Relaxed structures: Pnma Cr3C2(100) on Pnma SrSnO3(010)

2 cells of Cr3C2(100) on 2 of SrSnO3(010), with [010] along [001]; the film is strained by +2.5% and +0.5% in the plane and −1.1% along its normal. The learned potential PET-MAD placed the film on the substrate, for up to three pairs of terminations. DFT then relaxed up to 6 Å on each side of the interface, with the rest of the substrate held and the rest of the film rigid, and the same atoms of each slab alone.

The interface (32 C, 48 Cr, 60 O, 20 Sn and 20 Sr atoms), relaxed in r2SCAN+rVV10:
180
Lattice="5.7181 0 0 0 11.4378 0 0 0 43.2" pbc="T T F"
O 0.296 0.087 6.69
O 2.564 2.946 6.691
O 0.296 5.806 6.69
O 2.564 8.664 6.691
Sr 0.093 2.667 6.865
Sr 2.773 5.524 6.866
Sr 0.093 8.386 6.865
Sr 2.773 11.243 6.866
O 4.036 1.17 8.49
O 4.541 4.031 8.486
O 4.036 6.889 8.49
O 4.541 9.75 8.486
Sn 2.87 2.846 8.704
Sn 5.71 5.705 8.703
Sn 2.87 8.565 8.704
Sn 5.71 11.425 8.703
O 1.186 1.665 8.983
O 1.673 4.523 8.981
O 1.186 7.384 8.983
O 1.673 10.242 8.981
O 3.232 2.777 10.733
O 5.347 5.635 10.732
O 3.232 8.496 10.733
O 5.347 11.354 10.732
Sr 2.837 0.162 10.761
Sr 0.024 3.024 10.76
Sr 2.837 5.88 10.761
Sr 0.024 8.742 10.76
O 1.242 1.615 12.472
O 1.617 4.475 12.472
O 1.242 7.334 12.472
O 1.617 10.194 12.472
Sn 0 0 12.754
Sn 2.859 2.86 12.754
Sn 0 5.719 12.754
Sn 2.859 8.578 12.754
O 4.101 1.244 13.036
O 4.476 4.103 13.036
O 4.101 6.963 13.036
O 4.476 9.822 13.036
O 0.38 0.071 14.774
Sr 5.689 2.712 14.774
O 2.479 2.93 14.774
Sr 2.888 5.571 14.774
O 0.38 5.79 14.774
Sr 5.689 8.431 14.774
O 2.479 8.649 14.774
Sr 2.888 11.29 14.774
O 4.101 1.244 16.513
O 4.476 4.103 16.513
O 4.101 6.963 16.513
O 4.476 9.822 16.513
Sn 0 0 16.795
Sn 2.859 2.86 16.795
Sn 0 5.719 16.795
Sn 2.859 8.578 16.795
O 1.242 1.615 17.077
O 1.617 4.475 17.077
O 1.242 7.334 17.077
O 1.617 10.194 17.077
Sr 2.83 0.148 18.815
O 3.24 2.789 18.815
Sr 0.029 3.007 18.815
O 5.338 5.648 18.815
Sr 2.83 5.867 18.815
O 3.24 8.508 18.815
Sr 0.029 8.726 18.815
O 5.338 11.367 18.815
O 1.617 4.48 20.547
O 1.255 7.313 20.523
O 1.589 10.169 20.546
O 1.259 1.614 20.577
Sn 2.869 2.881 20.818
Sn 0.002 5.713 20.827
Sn 2.853 8.578 20.828
Sn 5.717 11.435 20.849
O 4.444 9.839 21.048
O 4.116 1.273 21.144
O 4.485 4.115 21.118
O 4.114 6.974 21.104
Sr 5.712 8.425 22.709
Sr 5.681 2.652 22.848
O 2.509 3.044 22.823
O 0.395 0.016 22.872
Sr 2.886 5.679 22.891
O 0.348 5.86 22.869
O 2.438 8.548 22.854
Sr 2.883 11.287 22.854
O 4.438 9.79 24.149
O 4.05 1.202 24.655
O 4.674 4.033 24.717
Sn 2.846 2.853 24.771
O 4.016 6.948 24.839
O 1.056 1.708 24.859
Sn 0.023 5.838 24.89
Sn 2.888 8.695 24.892
Sn 5.671 11.166 24.931
O 1.785 4.709 25.083
O 1.044 7.647 25.148
O 1.943 10.454 25.277
Cr 3.857 1.345 26.698
Cr 1.012 1.559 26.701
Cr 5.163 3.907 26.768
Cr 2.324 4.148 26.896
C 5.278 6.027 27.139
Cr 1.006 7.648 27.124
Cr 3.867 7.554 27.055
C 2.385 6.207 27.402
Cr 2.317 10.929 27.394
Cr 5.243 10.903 27.54
C 5.239 8.819 27.813
C 2.412 8.866 27.817
C 0.907 3.275 27.939
C 3.807 3.258 27.933
Cr 0.914 5.305 28.349
Cr 3.854 5.291 28.317
C 3.772 0.236 28.544
Cr 2.381 1.877 28.454
Cr 5.224 1.873 28.465
C 0.954 0.29 28.551
Cr 0.955 9.457 29.03
Cr 3.806 9.477 29.011
Cr 2.394 7.297 29.221
Cr 5.245 7.299 29.231
C 2.381 4.945 29.93
C 5.234 4.984 29.863
Cr 0.948 3.455 29.988
Cr 3.81 3.454 29.981
Cr 2.376 0.124 30.186
Cr 5.245 0.117 30.199
C 2.38 2.137 30.519
C 5.236 2.131 30.52
C 0.95 7.859 30.555
C 3.816 7.862 30.552
Cr 0.955 5.833 30.938
Cr 3.81 5.838 30.929
Cr 2.379 9.187 31.129
Cr 5.242 9.185 31.127
C 0.951 10.718 31.278
C 3.807 10.726 31.276
Cr 0.95 1.588 31.813
Cr 3.809 1.588 31.813
Cr 2.38 3.852 31.981
Cr 5.239 3.852 31.981
C 2.38 6.081 32.487
C 5.239 6.081 32.487
Cr 0.948 7.643 32.575
Cr 3.807 7.643 32.575
Cr 2.379 11.015 32.849
Cr 5.238 11.015 32.849
C 2.379 8.986 33.152
C 5.239 8.986 33.152
C 0.951 3.317 33.36
C 3.81 3.317 33.36
Cr 0.952 5.308 33.648
Cr 3.811 5.308 33.648
Cr 2.38 1.96 33.832
Cr 5.239 1.96 33.832
C 0.95 0.436 33.929
C 3.809 0.436 33.929
Cr 0.951 9.597 34.507
Cr 3.81 9.597 34.507
Cr 2.379 7.406 34.62
Cr 5.238 7.406 34.62
C 2.378 5.038 35.316
C 5.237 5.038 35.316
Cr 0.95 3.401 35.382
Cr 3.809 3.401 35.382
Cr 2.383 0.162 35.524
Cr 5.242 0.162 35.524
C 2.374 2.119 35.765
C 5.233 2.119 35.765
C 0.951 7.937 35.901
C 3.81 7.937 35.901
Cr 0.949 6.012 36.072
Cr 3.808 6.012 36.072
C 0.951 10.586 36.362
C 3.811 10.586 36.362
Cr 2.381 9.209 36.507
Cr 5.24 9.209 36.507

The strained slab of Pnma Cr3C2(100) alone (32 C and 48 Cr atoms), relaxed in r2SCAN+rVV10:
80
Lattice="5.7181 0 0 0 11.4378 0 0 0 23.04" pbc="T T F"
Cr 0.906 1.528 6.653
Cr 3.764 1.527 6.653
Cr 2.334 3.762 6.661
Cr 5.195 3.768 6.663
Cr 0.905 7.599 7.132
Cr 3.765 7.599 7.132
C 2.335 6.179 7.206
C 5.194 6.176 7.204
Cr 2.335 10.891 7.456
Cr 5.194 10.891 7.456
C 2.335 8.914 7.705
C 5.194 8.914 7.705
C 0.905 3.249 7.871
C 3.765 3.249 7.87
Cr 0.906 5.244 8.136
Cr 3.764 5.244 8.137
Cr 2.335 1.837 8.39
Cr 5.194 1.837 8.389
C 0.905 0.244 8.48
C 3.765 0.243 8.48
Cr 0.905 9.444 8.998
Cr 3.764 9.444 8.998
Cr 2.335 7.295 9.131
Cr 5.194 7.294 9.131
C 2.335 4.962 9.761
C 5.194 4.963 9.761
Cr 0.906 3.444 9.896
Cr 3.765 3.444 9.896
Cr 2.335 0.093 10.125
Cr 5.194 0.093 10.124
C 2.335 2.121 10.445
C 5.194 2.121 10.444
C 0.905 7.83 10.488
C 3.764 7.83 10.488
Cr 0.905 5.811 10.817
Cr 3.764 5.811 10.817
Cr 2.335 9.154 11.06
Cr 5.194 9.154 11.06
C 0.905 10.698 11.206
C 3.765 10.698 11.206
Cr 0.906 1.552 11.737
Cr 3.765 1.552 11.737
Cr 2.335 3.816 11.905
Cr 5.194 3.816 11.905
C 2.335 6.045 12.411
C 5.194 6.045 12.411
Cr 0.903 7.607 12.499
Cr 3.762 7.607 12.499
Cr 2.335 10.979 12.773
Cr 5.194 10.979 12.773
C 2.335 8.949 13.077
C 5.194 8.949 13.077
C 0.906 3.281 13.284
C 3.765 3.281 13.284
Cr 0.907 5.272 13.572
Cr 3.766 5.272 13.572
Cr 2.335 1.924 13.756
Cr 5.194 1.924 13.756
C 0.906 0.4 13.853
C 3.765 0.4 13.853
Cr 0.907 9.561 14.431
Cr 3.766 9.561 14.431
Cr 2.335 7.37 14.544
Cr 5.194 7.37 14.544
C 2.334 5.002 15.24
C 5.193 5.002 15.24
Cr 0.905 3.365 15.306
Cr 3.765 3.365 15.306
Cr 2.338 0.126 15.449
Cr 5.197 0.126 15.449
C 2.329 2.082 15.689
C 5.188 2.082 15.689
C 0.906 7.901 15.825
C 3.765 7.901 15.825
Cr 0.904 5.976 15.997
Cr 3.763 5.976 15.997
C 0.907 10.55 16.287
C 3.766 10.55 16.287
Cr 2.336 9.173 16.431
Cr 5.195 9.173 16.431

The interface (32 C, 48 Cr, 60 O, 20 Sn and 20 Sr atoms), relaxed in r2SCAN+rVV10:
180
Lattice="5.7181 0 0 0 11.4378 0 0 0 43.2" pbc="T T F"
O 0.296 0.087 6.6
O 2.564 2.946 6.601
O 0.296 5.806 6.6
O 2.564 8.664 6.601
Sr 0.093 2.667 6.776
Sr 2.773 5.524 6.776
Sr 0.093 8.386 6.776
Sr 2.773 11.243 6.776
O 4.036 1.17 8.4
O 4.541 4.031 8.397
O 4.036 6.889 8.4
O 4.541 9.75 8.397
Sn 2.87 2.846 8.614
Sn 5.71 5.705 8.613
Sn 2.87 8.565 8.614
Sn 5.71 11.425 8.613
O 1.186 1.665 8.893
O 1.673 4.523 8.892
O 1.186 7.384 8.893
O 1.673 10.242 8.892
O 3.232 2.777 10.643
O 5.347 5.635 10.643
O 3.232 8.496 10.643
O 5.347 11.354 10.643
Sr 2.837 0.162 10.671
Sr 0.024 3.024 10.671
Sr 2.837 5.88 10.671
Sr 0.024 8.742 10.671
O 1.242 1.615 12.383
O 1.617 4.475 12.383
O 1.242 7.334 12.383
O 1.617 10.194 12.383
Sn 0 0 12.665
Sn 2.859 2.86 12.665
Sn 0 5.719 12.665
Sn 2.859 8.578 12.665
O 4.101 1.244 12.947
O 4.476 4.103 12.947
O 4.101 6.963 12.947
O 4.476 9.822 12.947
O 0.38 0.071 14.685
Sr 5.689 2.712 14.685
O 2.479 2.93 14.685
Sr 2.888 5.571 14.685
O 0.38 5.79 14.685
Sr 5.689 8.431 14.685
O 2.479 8.649 14.685
Sr 2.888 11.29 14.685
O 4.101 1.244 16.423
O 4.476 4.103 16.423
O 4.101 6.963 16.423
O 4.476 9.822 16.423
Sn 0 0 16.705
Sn 2.859 2.86 16.705
Sn 0 5.719 16.705
Sn 2.859 8.578 16.705
O 1.242 1.615 16.987
O 1.617 4.475 16.987
O 1.242 7.334 16.987
O 1.617 10.194 16.987
Sr 2.83 0.148 18.725
O 3.24 2.789 18.725
Sr 0.029 3.007 18.725
O 5.338 5.648 18.725
Sr 2.83 5.867 18.725
O 3.24 8.508 18.725
Sr 0.029 8.726 18.725
O 5.338 11.367 18.725
O 1.298 1.587 20.418
O 1.613 4.461 20.438
O 1.272 7.292 20.446
O 1.554 10.15 20.434
Sn 2.862 2.861 20.731
Sn 5.713 5.689 20.731
Sn 0.019 0.027 20.755
Sn 2.839 8.603 20.764
O 4.104 6.983 20.943
O 4.415 9.89 20.966
O 4.168 1.316 21.07
O 4.465 4.114 21.082
Sr 5.694 8.365 22.464
Sr 2.842 5.607 22.643
O 0.436 0.148 22.779
O 2.467 2.931 22.756
O 0.406 5.801 22.753
O 2.344 8.723 22.832
Sr 2.978 11.367 22.789
Sr 5.631 2.695 22.944
O 4.131 7.091 23.995
O 4.579 9.761 23.98
O 4.28 4.316 24.649
Sn 2.75 3.033 24.75
Sn 5.561 5.947 24.754
Sn 3.103 8.69 24.833
Sn 0.213 10.94 24.758
O 4.065 1.419 24.886
O 1.469 4.678 24.935
O 1.186 1.679 24.983
O 2.214 10.643 25.064
O 0.864 7.629 25.596
Cr 2.536 0.953 26.364
Cr 5.618 1.24 26.452
Cr 4.244 4.721 26.817
Cr 1.326 4.623 26.894
C 2.705 3.094 26.991
C 5.564 3.232 27.107
Cr 2.654 7.776 27.242
Cr 5.697 7.817 27.241
C 4.108 0.296 27.551
C 2.725 5.841 27.591
C 1.22 0.277 27.651
C 5.567 5.85 27.686
Cr 2.701 10.33 28.032
Cr 5.513 10.353 28.039
Cr 1.28 2.27 28.073
Cr 4.118 2.275 28.067
C 4.141 8.686 28.113
C 1.292 8.759 28.248
Cr 4.109 6.507 28.831
Cr 2.731 4.259 28.928
Cr 1.266 6.418 28.862
Cr 5.54 4.224 28.964
Cr 1.268 0.363 29.63
Cr 4.123 0.356 29.593
C 2.7 1.89 29.574
C 5.559 1.884 29.617
Cr 2.688 8.509 29.842
Cr 5.58 8.519 29.861
C 2.702 10.483 30.114
C 5.554 10.489 30.117
C 1.287 4.793 30.268
C 4.129 4.802 30.272
Cr 1.276 2.769 30.643
Cr 4.13 2.768 30.64
Cr 2.707 6.134 30.838
Cr 5.563 6.132 30.847
C 1.275 7.667 30.932
C 4.135 7.678 30.924
Cr 1.274 9.983 31.509
Cr 4.133 9.983 31.509
Cr 2.704 0.787 31.637
Cr 5.563 0.787 31.637
C 2.703 3.044 32.18
C 5.562 3.044 32.18
Cr 1.271 4.609 32.271
Cr 4.13 4.609 32.271
Cr 2.704 7.966 32.516
Cr 5.563 7.966 32.516
C 2.702 5.941 32.839
C 5.561 5.941 32.839
C 1.274 0.29 33.054
C 4.134 0.29 33.054
Cr 1.275 2.276 33.323
Cr 4.134 2.276 33.323
Cr 2.704 10.378 33.536
Cr 5.563 10.378 33.536
C 1.275 8.873 33.55
C 4.134 8.873 33.55
Cr 1.274 6.52 34.214
Cr 4.133 6.52 34.214
Cr 2.702 4.374 34.321
Cr 5.561 4.374 34.321
C 2.703 1.902 35.028
C 5.562 1.902 35.028
Cr 1.275 0.392 35.074
Cr 4.134 0.392 35.074
Cr 2.706 8.483 35.095
Cr 5.565 8.483 35.095
C 1.274 4.91 35.606
C 4.133 4.91 35.606
Cr 1.273 2.956 35.725
Cr 4.132 2.956 35.725
C 2.702 10.49 35.674
C 5.561 10.49 35.674
Cr 2.705 6.171 36.202
Cr 5.564 6.171 36.202
C 1.275 7.635 36.16
C 4.134 7.635 36.16
Cr 1.272 9.559 36.608
Cr 4.131 9.559 36.608

The strained slab of Pnma Cr3C2(100) alone (32 C and 48 Cr atoms), relaxed in r2SCAN+rVV10:
80
Lattice="5.7181 0 0 0 11.4378 0 0 0 24" pbc="T T F"
Cr 2.564 1.106 6.986
Cr 5.424 1.106 6.986
C 2.564 3.034 7.428
C 5.423 3.034 7.428
Cr 1.135 4.488 7.37
Cr 3.994 4.487 7.37
Cr 2.564 7.68 7.749
Cr 5.425 7.68 7.749
C 1.135 0.136 7.928
C 3.994 0.137 7.928
C 2.564 5.749 8.009
C 5.423 5.749 8.009
Cr 1.135 2.164 8.529
Cr 3.994 2.164 8.529
C 1.135 8.656 8.548
C 3.994 8.657 8.544
Cr 2.565 10.223 8.493
Cr 5.424 10.223 8.493
Cr 1.135 6.33 9.279
Cr 3.994 6.33 9.279
Cr 2.564 4.151 9.359
Cr 5.423 4.151 9.359
Cr 1.135 0.256 10.033
Cr 3.995 0.256 10.033
C 2.565 1.773 10.043
C 5.424 1.773 10.043
Cr 2.564 8.394 10.295
Cr 5.424 8.394 10.295
C 2.565 10.374 10.54
C 5.424 10.374 10.54
C 1.135 4.701 10.708
C 3.994 4.701 10.707
Cr 1.135 2.675 11.084
Cr 3.994 2.675 11.084
Cr 2.564 6.025 11.278
Cr 5.423 6.025 11.278
C 1.135 7.579 11.349
C 3.994 7.579 11.348
Cr 1.136 9.882 11.939
Cr 3.995 9.882 11.939
Cr 2.566 0.686 12.066
Cr 5.425 0.686 12.066
C 2.565 2.944 12.609
C 5.424 2.944 12.609
Cr 1.132 4.509 12.7
Cr 3.991 4.509 12.7
Cr 2.566 7.866 12.946
Cr 5.425 7.866 12.946
C 2.564 5.84 13.268
C 5.423 5.84 13.268
C 1.136 0.189 13.484
C 3.995 0.189 13.484
Cr 1.137 2.175 13.753
Cr 3.996 2.175 13.753
C 1.136 8.772 13.98
C 3.995 8.772 13.98
Cr 2.565 10.277 13.965
Cr 5.424 10.277 13.965
Cr 1.135 6.419 14.643
Cr 3.994 6.419 14.643
Cr 2.564 4.273 14.751
Cr 5.423 4.273 14.751
Cr 1.136 0.291 15.503
Cr 3.995 0.291 15.503
C 2.564 1.801 15.458
C 5.423 1.801 15.458
Cr 2.567 8.383 15.525
Cr 5.426 8.383 15.525
C 1.135 4.809 16.035
C 3.994 4.809 16.035
C 2.564 10.389 16.104
C 5.423 10.389 16.104
Cr 1.135 2.855 16.155
Cr 3.994 2.855 16.155
Cr 2.567 6.071 16.632
Cr 5.426 6.071 16.632
C 1.137 7.534 16.59
C 3.996 7.534 16.59
Cr 1.133 9.459 17.038
Cr 3.993 9.459 17.038

The interface (32 C, 48 Cr, 60 O, 20 Sn and 20 Sr atoms), relaxed in r2SCAN+rVV10:
180
Lattice="5.7181 0 0 0 11.4378 0 0 0 43.2" pbc="T T F"
O 0.296 0.087 6.751
O 2.564 2.946 6.752
O 0.296 5.806 6.751
O 2.564 8.664 6.752
Sr 0.093 2.667 6.927
Sr 2.773 5.524 6.927
Sr 0.093 8.386 6.927
Sr 2.773 11.243 6.927
O 4.541 4.031 8.548
O 4.541 9.75 8.548
O 4.036 1.17 8.551
O 4.036 6.889 8.551
Sn 2.87 2.846 8.765
Sn 5.71 5.705 8.764
Sn 2.87 8.565 8.765
Sn 5.71 11.425 8.764
O 1.186 1.665 9.044
O 1.673 4.523 9.042
O 1.186 7.384 9.044
O 1.673 10.242 9.042
Sr 2.837 0.162 10.822
O 3.232 2.777 10.794
Sr 0.024 3.024 10.821
O 5.347 5.635 10.793
Sr 2.837 5.88 10.822
O 3.232 8.496 10.794
Sr 0.024 8.742 10.821
O 5.347 11.354 10.793
O 1.242 1.615 12.533
O 1.617 4.475 12.533
O 1.242 7.334 12.533
O 1.617 10.194 12.533
Sn 0 0 12.815
Sn 2.859 2.86 12.815
Sn 0 5.719 12.815
Sn 2.859 8.578 12.815
O 4.101 1.244 13.098
O 4.476 4.103 13.098
O 4.101 6.963 13.098
O 4.476 9.822 13.098
O 0.38 0.071 14.836
Sr 5.689 2.712 14.836
O 2.479 2.93 14.836
Sr 2.888 5.571 14.836
O 0.38 5.79 14.836
Sr 5.689 8.431 14.836
O 2.479 8.649 14.836
Sr 2.888 11.29 14.836
O 4.101 1.244 16.574
O 4.476 4.103 16.574
O 4.101 6.963 16.574
O 4.476 9.822 16.574
Sn 0 0 16.856
Sn 2.859 2.86 16.856
Sn 0 5.719 16.856
Sn 2.859 8.578 16.856
O 1.242 1.615 17.138
O 1.617 4.475 17.138
O 1.242 7.334 17.138
O 1.617 10.194 17.138
Sr 2.83 0.148 18.876
O 3.24 2.789 18.876
Sr 0.029 3.007 18.876
O 5.338 5.648 18.876
Sr 2.83 5.867 18.876
O 3.24 8.508 18.876
Sr 0.029 8.726 18.876
O 5.338 11.367 18.876
O 1.27 1.593 20.559
O 1.567 4.455 20.596
O 1.276 7.314 20.579
O 1.622 10.175 20.63
Sn 2.843 2.887 20.917
Sn 0.022 5.739 20.921
Sn 2.875 8.562 20.883
Sn 5.715 11.432 20.857
O 4.106 1.27 21.106
O 4.433 4.17 21.123
O 4.166 6.995 21.223
O 4.467 9.833 21.257
Sr 5.71 2.744 22.682
O 0.432 0.192 22.816
Sr 2.86 11.362 22.823
O 2.49 8.418 22.885
O 2.396 3.029 22.951
Sr 2.964 5.589 22.997
O 0.423 5.806 23.03
Sr 5.666 8.392 23.078
O 4.153 1.404 24.254
O 4.496 4.063 24.258
O 4.224 10.072 24.644
Sn 5.68 0.257 24.75
Sn 2.778 8.609 24.84
O 1.273 10.022 24.765
Sn 3.041 2.882 25.076
Sn 0.116 5.274 25.065
O 4.074 7.069 25.127
O 1.305 1.757 25.294
O 1.18 7.275 25.329
O 2.148 4.793 25.534
Cr 1.158 10.133 26.721
Cr 3.989 10.164 26.691
Cr 2.339 6.779 26.846
C 2.541 0.015 26.934
C 5.417 0.132 26.899
Cr 5.411 7.036 26.917
C 3.841 3.088 27.246
C 2.551 8.746 27.202
C 0.93 3.202 27.434
C 5.369 8.947 27.413
Cr 1.129 1.271 27.463
Cr 3.925 1.072 27.726
Cr 2.45 4.472 27.694
Cr 5.272 4.543 27.785
C 3.918 6.135 27.892
C 0.996 6.059 27.993
Cr 1.15 8.339 28.537
Cr 3.861 8.261 28.518
Cr 5.375 10.558 28.689
Cr 2.459 10.611 28.758
C 2.445 1.449 29.196
C 5.338 1.486 29.245
Cr 3.87 3.014 29.208
Cr 1.019 2.978 29.293
Cr 2.456 6.275 29.529
Cr 5.35 6.309 29.553
C 2.463 4.292 29.809
C 5.31 4.305 29.823
C 1.044 9.982 30.027
C 3.919 9.988 29.989
Cr 1.043 0.593 30.293
Cr 3.913 0.6 30.287
Cr 2.491 8.657 30.577
Cr 5.337 8.658 30.569
C 1.059 7.136 30.663
C 3.898 7.111 30.658
Cr 1.039 4.832 31.187
Cr 3.898 4.849 31.18
Cr 2.478 2.591 31.313
Cr 5.325 2.599 31.309
C 2.475 0.319 31.824
C 5.334 0.319 31.824
Cr 1.043 10.213 31.997
Cr 3.902 10.213 31.997
Cr 2.475 6.877 32.259
Cr 5.334 6.877 32.259
C 1.046 3.149 32.642
C 3.905 3.149 32.642
C 2.474 8.899 32.575
C 5.333 8.899 32.575
Cr 1.047 1.113 32.954
Cr 3.906 1.113 32.954
Cr 2.475 4.506 33.19
Cr 5.334 4.506 33.19
C 1.045 6.02 33.337
C 3.904 6.02 33.337
Cr 1.045 8.332 33.948
Cr 3.904 8.332 33.948
Cr 2.473 10.54 34.101
Cr 5.332 10.54 34.101
C 2.475 1.339 34.588
C 5.334 1.339 34.588
Cr 1.045 2.897 34.658
Cr 3.904 2.897 34.658
Cr 2.474 6.31 34.965
Cr 5.334 6.31 34.965
C 2.475 4.31 35.171
C 5.334 4.31 35.171
C 1.045 10.007 35.366
C 3.904 10.007 35.366
Cr 1.046 0.579 35.649
Cr 3.905 0.579 35.649
C 1.044 7.246 35.885
C 3.904 7.246 35.885
Cr 2.476 8.696 35.926
Cr 5.335 8.696 35.926
Cr 1.045 4.726 36.44
Cr 3.904 4.726 36.44
Cr 2.47 2.654 36.46
Cr 5.329 2.654 36.46

The strained slab of Pnma Cr3C2(100) alone (32 C and 48 Cr atoms), relaxed in r2SCAN+rVV10:
80
Lattice="5.7181 0 0 0 11.4378 0 0 0 23.04" pbc="T T F"
Cr 1.083 10.2 6.614
Cr 3.943 10.198 6.614
C 2.513 0.119 6.76
C 5.372 0.119 6.76
Cr 2.515 7.041 6.988
Cr 5.37 7.041 6.988
C 2.513 8.934 7.272
C 5.372 8.934 7.272
C 1.083 3.107 7.38
C 3.942 3.109 7.379
Cr 1.084 1.131 7.622
Cr 3.942 1.131 7.622
Cr 2.513 4.475 7.747
Cr 5.373 4.475 7.747
C 1.083 6.03 7.715
C 3.942 6.036 7.734
Cr 1.083 8.383 8.543
Cr 3.942 8.383 8.544
Cr 2.513 10.534 8.627
Cr 5.372 10.535 8.627
C 2.514 1.476 9.206
C 5.372 1.476 9.206
Cr 1.084 2.994 9.273
Cr 3.943 2.994 9.273
Cr 2.515 6.308 9.524
Cr 5.37 6.308 9.524
C 2.514 4.324 9.771
C 5.373 4.324 9.771
C 1.083 9.987 9.975
C 3.942 9.986 9.975
Cr 1.084 0.574 10.238
Cr 3.943 0.574 10.238
Cr 2.512 8.665 10.548
Cr 5.372 8.665 10.548
C 1.083 7.109 10.594
C 3.943 7.109 10.598
Cr 1.084 4.848 11.158
Cr 3.943 4.846 11.158
Cr 2.514 2.574 11.296
Cr 5.373 2.574 11.296
C 2.514 0.31 11.795
C 5.373 0.31 11.795
Cr 1.082 10.204 11.969
Cr 3.941 10.204 11.969
Cr 2.513 6.867 12.231
Cr 5.372 6.867 12.231
C 2.513 8.89 12.547
C 5.372 8.89 12.547
C 1.085 3.14 12.614
C 3.944 3.14 12.614
Cr 1.085 1.103 12.925
Cr 3.945 1.103 12.925
Cr 2.514 4.496 13.161
Cr 5.373 4.496 13.161
C 1.084 6.01 13.309
C 3.943 6.01 13.309
Cr 1.083 8.322 13.919
Cr 3.942 8.322 13.919
Cr 2.512 10.53 14.073
Cr 5.371 10.53 14.073
C 2.514 1.329 14.56
C 5.373 1.329 14.56
Cr 1.084 2.887 14.629
Cr 3.943 2.887 14.629
Cr 2.513 6.301 14.937
Cr 5.372 6.301 14.937
C 2.514 4.3 15.142
C 5.373 4.3 15.142
C 1.083 9.997 15.338
C 3.942 9.997 15.338
Cr 1.085 0.569 15.621
Cr 3.944 0.569 15.621
C 1.083 7.236 15.857
C 3.942 7.236 15.857
Cr 2.515 8.687 15.897
Cr 5.374 8.687 15.897
Cr 2.509 2.644 16.431
Cr 5.368 2.644 16.431
Cr 1.083 4.717 16.411
Cr 3.943 4.717 16.411
